Relaxed surfaces of La6AsS5 (C2/m)

Miller indices refer to the conventional cell with roughly a = 7.2 Å, b = 12.5 Å, c = 7.2 Å, beta = 109.5°. A slab's termination, or an adsorbate's site, needn't be the most stable one. Unless it was free, the lattice is the bulk crystal's, which may come from another functional.

A (10-1) slab (4 As, 24 La and 20 S atoms), relaxed in r2SCAN:
48
Lattice="8.4028 0 0 0 12.6068 0 0 0 24.6018" pbc="T T F"
As 2.103 6.303 7.7
S 2.094 2.088 7.8
S 6.303 2.071 7.764
S 6.295 6.303 7.774
S 2.094 10.519 7.8
S 6.303 10.536 7.764
La 4.2 0 7.942
La 8.397 0 8.037
La 4.212 4.192 8
La 8.387 4.192 8.002
La 4.212 8.415 8
La 8.387 8.415 8.002
As 4.203 0 10.806
S 8.4 0 10.837
La 2.07 2.12 10.841
La 6.331 2.128 10.826
S 0.002 4.233 10.825
S 4.197 4.199 10.827
La 2.101 6.303 10.841
La 6.301 6.303 10.8
S 0.002 8.374 10.825
S 4.197 8.408 10.827
La 2.07 10.487 10.841
La 6.331 10.479 10.826
La 4.201 0 13.802
La 8.401 0 13.761
S 2.097 2.07 13.777
S 6.305 2.104 13.775
La 0.029 4.183 13.761
La 4.171 4.175 13.776
S 2.102 6.303 13.765
As 6.299 6.303 13.796
La 0.029 8.424 13.761
La 4.171 8.432 13.776
S 2.097 10.536 13.777
S 6.305 10.502 13.775
La 2.115 2.111 16.6
La 6.29 2.112 16.602
La 2.106 6.303 16.565
La 2.115 10.496 16.6
La 6.29 10.495 16.602
La 6.302 6.303 16.66
S 4.207 0 16.827
S 0.005 4.215 16.802
S 4.199 4.233 16.838
S 0.005 8.391 16.802
S 4.199 8.374 16.838
As 8.399 0 16.902

A (10-1) slab with AsLa4S5 beyond the crystal's formula (8 As, 46 La and 40 S atoms), relaxed in r2SCAN:
94
Lattice="12.6068 0 0 0 16.8057 0 0 0 24.6018" pbc="T T F"
As 6.303 14.758 7.626
As 6.303 6.307 7.695
S 2.051 2.114 7.773
S 6.303 2.057 7.777
S 10.556 2.114 7.773
S 6.303 10.497 7.775
S 2.069 14.697 7.82
S 10.538 14.697 7.82
La 0 4.272 7.918
S 2.214 6.19 7.88
S 10.393 6.19 7.88
La 4.154 8.399 7.944
La 8.453 8.399 7.944
S 2.201 10.611 7.855
S 10.406 10.611 7.855
La 0 12.541 7.936
La 4.182 0.013 8.014
La 8.425 0.013 8.014
La 4.235 4.14 8.006
La 8.371 4.14 8.006
La 4.237 12.653 7.999
La 8.37 12.653 7.999
La 0 -0.001 8.059
S 0 -0.001 10.846
La 2.126 2.064 10.836
La 6.303 2.092 10.811
La 10.48 2.064 10.836
As 0 4.196 10.773
S 4.193 4.205 10.825
S 8.413 4.205 10.825
La 2.09 6.345 10.847
La 6.303 6.299 10.834
La 10.516 6.345 10.847
S 4.211 8.403 10.762
S 8.396 8.403 10.762
La 2.099 10.466 10.836
La 6.303 10.513 10.797
La 10.508 10.466 10.836
As 0 12.604 10.791
S 4.199 12.607 10.827
S 8.408 12.607 10.827
La 6.303 14.709 10.788
S 4.239 16.801 10.837
S 8.368 16.801 10.837
S 0 8.413 10.858
La 2.131 14.737 10.862
La 10.476 14.737 10.862
La 4.173 8.372 13.74
La 8.434 8.372 13.74
S 6.303 14.697 13.744
La 0 0.004 13.768
S 2.11 2.099 13.777
As 6.303 2.107 13.829
S 10.497 2.099 13.777
La 0 4.211 13.791
La 4.177 4.239 13.766
La 8.43 4.239 13.766
S 2.065 6.308 13.765
S 6.303 6.305 13.755
S 10.542 6.308 13.765
La 0 8.401 13.814
S 2.105 10.503 13.775
As 6.303 10.505 13.811
S 10.502 10.503 13.775
La 0 12.596 13.805
La 4.205 12.643 13.766
La 8.402 12.643 13.766
S 2.092 14.706 13.84
S 10.515 14.706 13.84
La 4.213 16.764 13.755
La 8.394 16.764 13.755
La 6.303 6.304 16.543
La 2.068 2.164 16.596
La 10.539 2.164 16.596
La 2.121 6.291 16.588
La 10.485 6.291 16.588
La 2.067 10.456 16.603
La 10.54 10.456 16.603
S 4.089 0.114 16.722
S 8.517 0.114 16.722
La 6.303 2.032 16.684
La 6.303 10.568 16.666
S 4.102 12.499 16.747
S 8.504 12.499 16.747
La 2.15 14.711 16.657
La 10.457 14.711 16.657
S 0 4.247 16.825
S 4.252 4.19 16.828
S 8.355 4.19 16.828
S 4.235 8.412 16.781
S 8.372 8.412 16.781
S 0 12.613 16.826
As 0 16.802 16.907
As 0 8.352 16.976

A (10-1) slab with La12S10 beyond the crystal's formula (6 As, 48 La and 40 S atoms), relaxed in r2SCAN:
94
Lattice="12.6068 0 0 0 16.8057 0 0 0 24.6018" pbc="T T F"
S 6.303 2.138 7.747
S 6.303 10.478 7.749
As 6.303 14.698 7.693
S 2.081 2.113 7.778
S 10.526 2.113 7.778
S 2.119 6.303 7.788
S 10.488 6.303 7.788
S 2.08 10.478 7.776
S 10.527 10.478 7.776
S 2.088 14.706 7.809
S 10.519 14.706 7.809
La 0 4.215 7.948
La 0 0.016 8.035
La 4.206 0.029 7.995
La 8.4 0.029 7.995
La 4.162 4.156 8.033
La 8.445 4.156 8.033
La 0 8.384 8.037
La 4.168 8.442 8.032
La 8.439 8.442 8.032
La 0 12.586 7.95
La 4.204 12.568 7.995
La 8.402 12.568 7.995
S 0 0.008 10.842
La 2.136 2.076 10.827
La 6.303 2.116 10.779
La 10.471 2.076 10.827
As 0 4.203 10.815
S 4.195 4.205 10.839
S 8.412 4.205 10.839
La 2.135 6.335 10.835
La 10.472 6.335 10.835
S 0 8.403 10.844
S 4.228 8.395 10.839
S 8.378 8.395 10.839
La 2.143 10.463 10.824
La 6.303 10.473 10.776
La 10.464 10.463 10.824
As 0 12.59 10.81
S 4.203 12.609 10.823
S 8.404 12.609 10.823
La 6.303 14.707 10.835
S 4.234 16.798 10.822
S 8.373 16.798 10.822
La 6.303 6.306 10.864
La 2.115 14.735 10.852
La 10.492 14.735 10.852
La 0 16.803 13.738
S 2.108 2.098 13.762
As 6.303 2.1 13.787
S 10.498 2.098 13.762
La 0 4.188 13.823
La 4.167 4.228 13.775
La 8.439 4.228 13.775
S 2.069 6.311 13.78
S 6.303 6.296 13.76
S 10.538 6.311 13.78
La 0 8.403 13.767
La 4.189 8.375 13.75
La 8.418 8.375 13.75
S 2.101 10.5 13.778
As 6.303 10.519 13.792
S 10.506 10.5 13.778
La 0 12.636 13.825
La 4.16 12.646 13.778
La 8.446 12.646 13.778
S 2.075 14.714 13.762
S 6.303 14.706 13.758
S 10.532 14.714 13.762
La 4.168 16.775 13.767
La 8.439 16.775 13.767
La 2.142 2.148 16.569
La 10.465 2.148 16.569
La 2.097 6.275 16.607
La 6.303 6.288 16.567
La 10.51 6.275 16.607
La 2.099 10.541 16.607
La 10.508 10.541 16.607
La 2.136 14.668 16.57
La 6.303 14.725 16.565
La 10.471 14.668 16.57
La 6.303 2.089 16.653
La 6.303 10.524 16.652
S 4.185 0.001 16.814
S 8.422 0.001 16.814
S 4.223 4.191 16.824
S 8.384 4.191 16.824
S 4.216 8.403 16.793
S 8.391 8.403 16.793
S 4.223 12.631 16.825
S 8.383 12.631 16.825
S 0 4.166 16.855
As 0 8.411 16.908
S 0 12.632 16.853

A (10-1) slab with La4S8 beyond the crystal's formula (6 As, 40 La and 38 S atoms), relaxed in r2SCAN:
84
Lattice="8.4028 0 0 0 25.2136 0 0 0 24.6018" pbc="T T F"
S 6.296 14.756 7.744
As 2.107 18.881 7.736
S 2.107 14.77 7.788
S 6.295 18.882 7.819
S 2.102 23.014 7.815
S 6.301 23.029 7.771
S 2.071 1.743 7.872
S 6.331 1.744 7.878
S 2.082 10.833 7.857
S 6.319 10.829 7.863
La 4.202 12.637 7.856
La 8.402 12.68 7.935
La 0.001 25.134 7.923
La 4.199 25.175 7.857
La 4.212 20.935 8.03
La 8.389 20.924 8.032
La 4.212 16.808 8.083
La 8.39 16.816 8.088
As 4.207 0.008 10.741
S 8.398 0.022 10.742
La 2.099 2.204 10.711
La 6.303 2.21 10.707
La 2.087 10.41 10.66
La 6.315 10.412 10.668
S 0.001 4.297 10.765
S 4.2 4.28 10.774
As 4.203 12.582 10.773
S 8.4 12.566 10.754
La 2.057 14.733 10.828
La 6.344 14.74 10.817
La 6.308 18.886 10.845
S 0.002 20.963 10.836
S 4.199 20.986 10.842
La 6.299 6.305 10.93
S 0.003 8.333 10.905
S 4.198 8.347 10.884
S 0.005 16.828 10.934
S 4.196 16.793 10.931
La 2.094 18.894 10.876
La 2.078 23.066 10.863
La 6.323 23.051 10.85
La 2.103 6.292 11.024
La 8.399 12.618 13.578
La 0.005 0.016 13.726
S 2.094 2.082 13.668
S 6.307 2.117 13.671
S 2.097 10.577 13.697
S 6.305 10.563 13.718
La 4.203 12.605 13.672
La 0.021 21.058 13.739
La 4.194 0.024 13.757
La 0.042 4.177 13.774
La 4.159 4.17 13.785
S 2.102 6.344 13.848
As 6.299 6.328 13.829
S 2.098 14.613 13.837
S 6.302 14.63 13.828
La 4.18 21.073 13.752
S 6.304 23.138 13.76
S 2.097 23.161 13.766
La 0.012 8.5 13.941
La 4.187 8.498 13.934
La 0.001 16.707 13.89
La 4.199 16.7 13.895
S 2.104 18.888 13.859
As 6.295 18.903 13.861
La 2.112 2.094 16.514
La 6.29 2.103 16.519
La 2.113 23.199 16.57
La 6.29 23.188 16.572
La 2.101 6.231 16.666
La 6.3 6.273 16.746
S 0.017 8.077 16.745
S 4.183 8.081 16.738
S 0.028 17.167 16.73
S 4.171 17.166 16.724
La 6.303 18.949 16.745
La 2.099 18.99 16.678
S 4.207 0.028 16.783
S 8.395 4.14 16.814
S 4.202 21.095 16.83
S 8.4 21.11 16.787
As 8.395 0.029 16.866
S 4.206 4.154 16.857

A (10-1) slab with La4S8 beyond the crystal's formula (6 As, 40 La and 38 S atoms), relaxed in r2SCAN:
84
Lattice="8.4028 0 0 0 25.2136 0 0 0 27.5739" pbc="T T F"
La 0 0 7.836
La 4.2 0 7.842
S 2.085 1.891 7.971
S 6.316 1.893 7.97
S 2.085 23.322 7.971
S 6.316 23.32 7.97
As 4.207 12.607 10.633
La 2.1 2.22 10.727
La 6.301 2.223 10.722
S 0.001 8.417 10.712
S 0.001 16.796 10.712
La 2.1 22.994 10.727
La 6.301 22.99 10.722
As 4.206 0 10.817
S 8.398 0 10.759
S 4.2 4.305 10.802
S 8.402 4.319 10.8
S 4.198 8.432 10.753
S 8.395 12.607 10.756
S 4.198 16.782 10.753
S 4.2 20.908 10.802
S 8.402 20.895 10.8
La 6.3 6.357 10.91
La 6.3 18.856 10.91
La 2.1 6.356 10.999
La 2.094 10.515 10.973
La 6.306 10.51 10.969
La 2.094 14.698 10.973
La 6.306 14.704 10.969
La 2.1 18.858 10.999
La 0 0 13.764
La 4.2 0 13.81
S 2.1 2.081 13.787
S 6.301 2.11 13.787
La 0.038 4.213 13.784
La 4.162 4.213 13.79
S 2.1 6.33 13.787
As 6.301 6.329 13.787
La 0.036 8.444 13.778
La 4.164 8.444 13.796
S 2.1 10.547 13.787
S 6.301 10.514 13.787
La 0.003 12.607 13.79
La 4.196 12.607 13.784
S 2.1 14.666 13.787
S 6.301 14.699 13.787
La 0.036 16.77 13.778
La 4.164 16.77 13.796
S 2.1 18.884 13.787
As 6.301 18.885 13.787
La 0.038 21 13.784
La 4.162 21 13.79
S 2.1 23.133 13.787
S 6.301 23.103 13.787
La 2.1 6.356 16.574
La 2.106 10.515 16.601
La 6.296 10.51 16.605
La 2.106 14.698 16.601
La 6.296 14.704 16.605
La 2.1 18.858 16.574
La 6.302 6.357 16.664
La 6.302 18.856 16.664
S 4.205 0 16.815
As 8.397 0 16.757
La 2.099 2.22 16.847
S 0 4.305 16.772
S 4.201 4.319 16.774
S 0.002 8.432 16.821
S 4.207 12.607 16.818
S 0.002 16.782 16.821
S 0 20.908 16.772
S 4.201 20.895 16.774
La 2.099 22.994 16.847
La 6.302 2.223 16.852
S 4.198 8.417 16.862
As 8.395 12.607 16.941
S 4.198 16.796 16.862
La 6.302 22.99 16.852
S 2.115 1.891 19.603
S 6.286 1.893 19.604
S 2.115 23.322 19.603
S 6.286 23.32 19.604
La 0 0 19.732
La 4.2 0 19.738

A (10-1) slab with AsLa4S5 beyond the crystal's formula (4 As, 22 La and 20 S atoms), relaxed in r2SCAN:
46
Lattice="8.4028 0 0 0 12.6068 0 0 0 24.6018" pbc="T T F"
As 2.032 6.303 7.636
S 6.354 6.303 7.765
La 4.186 0 7.914
S 2.213 2.19 7.895
S 6.177 2.18 7.858
La 0 4.129 7.944
La 0 8.477 7.944
S 2.213 10.417 7.895
S 6.177 10.427 7.858
La 4.2 4.266 7.997
La 4.2 8.341 7.997
As 4.204 0 10.781
La 6.345 2.089 10.826
S 0.001 4.216 10.77
S 4.2 4.197 10.826
La 2.098 6.303 10.779
La 6.298 6.303 10.795
S 0.001 8.391 10.77
S 4.2 8.409 10.826
La 6.345 10.517 10.826
S 0 0 10.865
La 2.064 2.1 10.859
La 2.064 10.507 10.859
La 0.035 4.204 13.743
S 2.099 6.303 13.737
La 0.035 8.403 13.743
La 0.001 0 13.822
La 4.205 0 13.807
S 2.098 2.088 13.831
S 6.302 2.106 13.776
La 4.157 4.214 13.776
As 6.298 6.303 13.821
La 4.157 8.393 13.776
S 2.098 10.519 13.831
S 6.302 10.501 13.776
La 6.302 2.038 16.605
La 6.302 10.569 16.605
La 2.1 2.174 16.657
S 4.325 4.124 16.744
S 8.289 4.114 16.707
La 6.316 6.303 16.687
S 4.325 8.483 16.744
S 8.289 8.493 16.707
La 2.1 10.433 16.657
S 4.148 0 16.837
As 0.067 0 16.966
